Relaxed structures: Fd-3m Ge(111) on P-3m1 HfS2(0001)

3 cells of Ge(111) on 4 of HfS2(0001), with [11-2] along [11-20]; the film is strained by +4.8% and +4.8% in the plane and −2.2% along its normal. The learned potential PET-MAD placed the film on the substrate, for up to three pairs of terminations. DFT then relaxed up to 6 Å on each side of the interface, with the rest of the substrate held and the rest of the film rigid, and the same atoms of each slab alone.

The interface (Ge42H3Hf16S32), relaxed in r2SCAN+rVV10:
93
Lattice="7.2596 0 0 -3.6298 6.287 0 0 0 57.6" pbc="T T F"
S 1.813 1.04 6.542
S 5.443 1.04 6.542
S -0.002 4.183 6.542
S 3.628 4.183 6.542
Hf 1.81 3.13 7.977
Hf 5.439 3.13 7.977
Hf -0.005 6.273 7.977
Hf 3.624 6.273 7.977
S -0.003 2.088 9.412
S 3.626 2.088 9.412
S -1.818 5.232 9.412
S 1.812 5.232 9.412
S 1.815 1.048 12.423
S 5.445 1.048 12.423
S 0 4.191 12.423
S 3.63 4.191 12.423
Hf 0 0 13.859
Hf 3.63 0 13.859
Hf -1.815 3.143 13.859
Hf 1.815 3.143 13.859
S 0 2.096 15.295
S 3.63 2.096 15.295
S -1.815 5.239 15.295
S 1.815 5.239 15.295
S 1.815 1.048 18.308
S 5.445 1.048 18.308
S 0 4.191 18.308
S 3.63 4.191 18.308
Hf 0 0 19.744
Hf 3.63 0 19.744
Hf -1.815 3.143 19.744
Hf 1.815 3.143 19.744
S 0 2.096 21.18
S 3.63 2.096 21.18
S -1.815 5.239 21.18
S 1.815 5.239 21.18
S 1.912 1.012 24.083
S 5.543 1.122 24.303
S 0 4.107 24.304
S 3.818 4.094 24.3
Hf 1.901 3.086 25.528
Hf -3.514 6.254 25.522
Hf 0.076 6.272 25.526
Hf -1.72 3.109 26.097
S 0.253 1.946 27.091
S 3.552 1.981 27.098
S 1.915 5.203 27.107
S -1.704 5.396 27.092
Ge -1.686 3.102 29.221
Ge 1.948 5.195 29.579
Ge 1.955 1.002 29.69
Ge 4.411 1.057 30.228
Ge 0.676 3.102 30.219
Ge -2.86 5.138 30.227
Ge 4.389 0.988 32.701
Ge 0.758 3.098 32.695
Ge -2.887 5.183 32.7
Ge -0.446 0.998 33.458
Ge 3.173 3.081 33.458
Ge -0.464 5.191 33.456
Ge -0.458 0.995 35.92
Ge 3.172 3.091 35.92
Ge -0.458 5.186 35.92
Ge 1.961 0.995 36.664
Ge -1.669 3.091 36.664
Ge 1.961 5.187 36.664
Ge 1.962 0.995 39.117
Ge -1.668 3.091 39.117
Ge 1.962 5.186 39.117
Ge 4.381 0.995 39.86
Ge 0.751 3.091 39.86
Ge -2.879 5.187 39.86
Ge 4.382 0.995 42.313
Ge 0.752 3.091 42.313
Ge -2.878 5.186 42.313
Ge -0.459 0.995 43.056
Ge 3.171 3.091 43.056
Ge -0.459 5.187 43.056
Ge -0.453 0.997 45.512
Ge 3.177 3.093 45.512
Ge -0.453 5.188 45.512
Ge 1.967 0.997 46.263
Ge -1.663 3.092 46.263
Ge 1.967 5.188 46.263
Ge 1.965 0.997 48.717
Ge -1.665 3.092 48.717
Ge 1.965 5.188 48.717
Ge 4.386 0.997 49.421
Ge 0.756 3.093 49.421
Ge -2.874 5.189 49.421
H 4.387 0.997 50.967
H 0.757 3.093 50.967
H -2.873 5.189 50.967

The strained slab of Fd-3m Ge(111) alone (Ge42H3), relaxed in r2SCAN+rVV10:
45
Lattice="7.2596 0 0 -3.6298 6.287 0 0 0 35.84" pbc="T T F"
Ge -1.592 3.058 6.942
Ge 2.038 0.963 7.811
Ge 2.038 5.155 7.81
Ge 4.518 1.066 8.133
Ge 0.711 3.061 8.132
Ge -2.742 5.054 8.132
Ge 4.461 0.961 10.637
Ge 0.842 3.062 10.637
Ge -2.8 5.165 10.636
Ge -0.374 0.964 11.391
Ge 3.251 3.063 11.391
Ge -0.374 5.162 11.39
Ge -0.372 0.967 13.858
Ge 3.258 3.063 13.858
Ge -0.372 5.159 13.858
Ge 2.047 0.968 14.602
Ge -1.583 3.063 14.602
Ge 2.047 5.159 14.602
Ge 2.048 0.967 17.055
Ge -1.582 3.063 17.055
Ge 2.048 5.159 17.055
Ge 4.467 0.968 17.798
Ge 0.837 3.063 17.798
Ge -2.793 5.159 17.798
Ge 4.468 0.967 20.251
Ge 0.838 3.063 20.251
Ge -2.792 5.159 20.251
Ge -0.373 0.968 20.994
Ge 3.257 3.063 20.994
Ge -0.373 5.159 20.994
Ge -0.367 0.969 23.45
Ge 3.263 3.065 23.45
Ge -0.367 5.16 23.45
Ge 2.053 0.969 24.201
Ge -1.577 3.065 24.201
Ge 2.053 5.16 24.201
Ge 2.051 0.969 26.655
Ge -1.579 3.064 26.655
Ge 2.051 5.16 26.655
Ge 4.472 0.969 27.359
Ge 0.842 3.065 27.359
Ge -2.788 5.161 27.359
H 4.473 0.969 28.905
H 0.843 3.065 28.905
H -2.787 5.161 28.905
